Relaxed point defects in Hf3Mg2N6Li2 (R-3m)

Each is one defect in a periodic cell, named by the atoms that it adds and removes. Nearby atoms may have rearranged, and its site needn't be the most stable one. Unless it was free, the lattice is the bulk crystal's, which may come from another functional.

One N vacancy (Hf54Li36Mg36N107), relaxed in r2SCAN:
233
Lattice="4.8011 8.3158 0 4.8011 -8.3158 0 -1.6004 -0.924 -31.3447" pbc="T T T"
Hf -1.542 -0.89 -31.278
Hf 4.743 -0.89 -31.278
Hf 1.6 4.553 -31.278
N 4.816 -2.763 -30.153
N 6.402 -0.018 -30.153
N 3.185 5.553 -30.153
N 3.204 -5.546 -30.138
N 1.6 -2.768 -30.138
N -0.006 -0.003 -30.137
N 3.207 -0.003 -30.137
N 1.6 2.779 -30.137
N 4.798 2.77 -30.138
Mg 3.201 -7.374 -28.765
Mg 1.6 -4.62 -28.781
Mg 4.786 -4.629 -28.765
Mg 0.016 -1.857 -28.765
Mg 3.185 -1.857 -28.765
Mg 6.402 -1.848 -28.784
Mg 1.6 0.924 -28.772
Mg 4.801 0.942 -28.765
Mg 3.216 3.687 -28.765
N 4.801 -6.468 -27.452
N 3.202 -3.695 -27.451
N 1.6 -0.924 -27.452
N 3.201 1.848 -27.452
N 6.402 1.847 -27.451
N 4.8 4.621 -27.451
N 6.402 -3.697 -27.449
N 4.8 -0.923 -27.449
N 8.003 -0.923 -27.449
Hf 3.2 -5.544 -26.226
Hf 1.601 -2.772 -26.226
Hf 4.803 -2.771 -26.234
Hf -0.001 0 -26.23
Hf 3.202 0 -26.23
Hf 6.402 -0.002 -26.234
Hf 1.6 2.773 -26.23
Hf 4.802 2.772 -26.226
Hf 3.199 5.545 -26.234
N 3.201 -7.391 -25.029
N 1.6 -4.62 -25.03
N 4.801 -4.621 -25.029
N 0.001 -1.848 -25.029
N 3.2 -1.848 -25.029
N 6.402 -1.848 -25.029
N 1.6 0.924 -25.029
N 4.801 0.925 -25.029
N 3.201 3.695 -25.029
Mg 4.802 -6.468 -23.678
Mg 3.203 -3.695 -23.677
Mg 6.402 -3.695 -23.679
Mg 1.6 -0.923 -23.678
Mg 4.802 -0.924 -23.679
Mg 8.002 -0.924 -23.679
Mg 3.2 1.848 -23.678
Mg 6.402 1.846 -23.677
Mg 4.799 4.621 -23.677
N 3.201 -5.544 -22.338
N 1.601 -2.772 -22.338
N 4.801 -2.772 -22.338
N 0 0 -22.338
N 3.201 0 -22.338
N 6.402 0 -22.338
N 1.6 2.772 -22.338
N 4.801 2.772 -22.338
N 3.201 5.544 -22.338
Hf 3.201 -7.392 -21.129
Hf 1.601 -4.62 -21.129
Hf 4.801 -4.62 -21.129
Hf 0 -1.848 -21.129
Hf 3.201 -1.848 -21.129
Hf 6.402 -1.848 -21.129
Hf 1.601 0.924 -21.129
Hf 4.801 0.924 -21.129
Hf 3.201 3.696 -21.129
N 4.801 -6.468 -19.915
N 3.201 -3.696 -19.915
N 6.402 -3.696 -19.915
N 1.601 -0.924 -19.915
N 4.801 -0.924 -19.915
N 8.002 -0.924 -19.915
N 3.201 1.848 -19.915
N 6.402 1.848 -19.915
N 4.801 4.62 -19.915
Li 3.201 -5.544 -19.041
Li 1.601 -2.772 -19.041
Li 4.801 -2.772 -19.041
Li 0 0 -19.041
Li 3.201 0 -19.041
Li 6.402 0 -19.041
Li 1.601 2.772 -19.041
Li 4.801 2.772 -19.041
Li 3.201 5.544 -19.041
Li 4.801 -6.468 -17.761
Li 3.201 -3.696 -17.762
Li 6.402 -3.696 -17.761
Li 1.6 -0.924 -17.761
Li 4.801 -0.924 -17.761
Li 8.002 -0.924 -17.761
Li 3.201 1.848 -17.761
Li 6.402 1.848 -17.762
Li 4.801 4.62 -17.762
N 3.201 -5.544 -16.886
N 1.6 -2.772 -16.886
N 4.801 -2.772 -16.886
N 0 0 -16.886
N 3.201 0 -16.886
N 6.402 0 -16.886
N 1.6 2.772 -16.886
N 4.801 2.772 -16.886
N 3.201 5.544 -16.886
Hf 3.201 -7.392 -15.673
Hf 1.6 -4.62 -15.673
Hf 4.801 -4.62 -15.673
Hf 0 -1.848 -15.673
Hf 3.201 -1.848 -15.673
Hf 6.402 -1.848 -15.673
Hf 1.6 0.924 -15.673
Hf 4.801 0.924 -15.673
Hf 3.201 3.696 -15.673
N 4.801 -6.468 -14.458
N 3.201 -3.696 -14.458
N 6.402 -3.696 -14.458
N 1.6 -0.924 -14.458
N 4.801 -0.924 -14.458
N 8.002 -0.924 -14.458
N 3.201 1.848 -14.458
N 6.401 1.848 -14.458
N 4.801 4.62 -14.458
Li 3.201 -5.544 -13.585
Li 1.6 -2.772 -13.585
Li 4.801 -2.772 -13.585
Li 0 0 -13.585
Li 3.201 0 -13.585
Li 6.401 0 -13.585
Li 1.6 2.772 -13.585
Li 4.801 2.772 -13.585
Li 3.201 5.544 -13.585
Li 4.801 -6.468 -12.306
Li 3.201 -3.696 -12.306
Li 6.401 -3.696 -12.306
Li 1.6 -0.924 -12.306
Li 4.801 -0.924 -12.306
Li 8.002 -0.924 -12.306
Li 3.201 1.848 -12.306
Li 6.401 1.848 -12.306
Li 4.801 4.62 -12.306
N 3.201 -5.544 -11.431
N 1.6 -2.772 -11.431
N 4.801 -2.772 -11.431
N 0 0 -11.43
N 3.201 0 -11.43
N 6.401 0 -11.43
N 1.6 2.772 -11.43
N 4.801 2.772 -11.43
N 3.201 5.544 -11.43
Hf 4.801 -4.62 -10.218
Hf 3.201 -1.848 -10.218
Hf 6.401 -1.848 -10.218
Hf 1.6 0.924 -10.218
Hf 4.801 0.924 -10.218
Hf 8.002 0.924 -10.218
Hf 3.201 3.696 -10.218
Hf 6.401 3.696 -10.218
Hf 4.801 6.468 -10.218
N 4.801 -6.468 -9.008
N 3.201 -3.696 -9.008
N 6.401 -3.696 -9.008
N 1.6 -0.924 -9.008
N 4.801 -0.924 -9.008
N 8.002 -0.924 -9.008
N 3.201 1.848 -9.006
N 6.401 1.848 -9.008
N 4.801 4.62 -9.008
Mg 3.201 -5.545 -7.67
Mg 1.599 -2.772 -7.67
Mg 4.802 -2.772 -7.67
Mg -0.003 -0.002 -7.667
Mg 3.201 0.002 -7.669
Mg 6.404 -0.002 -7.667
Mg 1.602 2.771 -7.669
Mg 4.799 2.771 -7.669
Mg 3.201 5.547 -7.667
N 4.801 -4.62 -6.317
N 3.201 -1.848 -6.317
N 6.402 -1.848 -6.316
N 1.6 0.924 -6.316
N 4.802 0.923 -6.316
N 8.002 0.924 -6.316
N 3.201 3.697 -6.316
N 6.402 3.696 -6.317
N 4.801 6.468 -6.316
Hf 4.803 -6.467 -5.12
Hf 3.201 -3.696 -5.118
Hf 6.402 -3.699 -5.12
Hf 1.602 -0.922 -5.12
Hf 4.799 -0.922 -5.12
Hf 8.002 -0.924 -5.103
Hf 3.201 1.848 -5.103
Hf 6.399 1.848 -5.12
Hf 4.8 4.617 -5.12
N 3.201 -5.542 -3.897
N 1.602 -2.773 -3.897
N 4.799 -2.773 -3.897
N -0.002 -0.001 -3.892
N 3.201 -0.002 -3.899
N 6.404 -0.001 -3.892
N 1.598 2.773 -3.899
N 4.803 2.773 -3.899
N 3.201 5.547 -3.892
Mg 4.796 -4.617 -2.57
Mg 3.201 -1.854 -2.57
Mg 6.352 -1.876 -2.585
Mg 1.59 0.918 -2.564
Mg 4.811 0.918 -2.564
Mg 8.002 0.981 -2.585
Mg 3.201 3.708 -2.564
Mg 6.407 3.699 -2.57
Mg 4.85 6.439 -2.585
N 4.801 -6.48 -1.206
N 3.201 -3.696 -1.209
N 6.412 -3.69 -1.206
N 1.59 -0.918 -1.206
N 4.812 -0.918 -1.206
N 3.201 1.848 -1.207
N 6.402 1.835 -1.206
N 4.79 4.626 -1.206
Hf 3.201 -5.542 0.003
Hf 6.395 -5.54 -0.023
Hf 1.602 -2.773 0.003
Hf 4.8 -2.773 0.003
Hf 3.201 -0.007 -0.023
Hf 4.807 2.776 -0.023
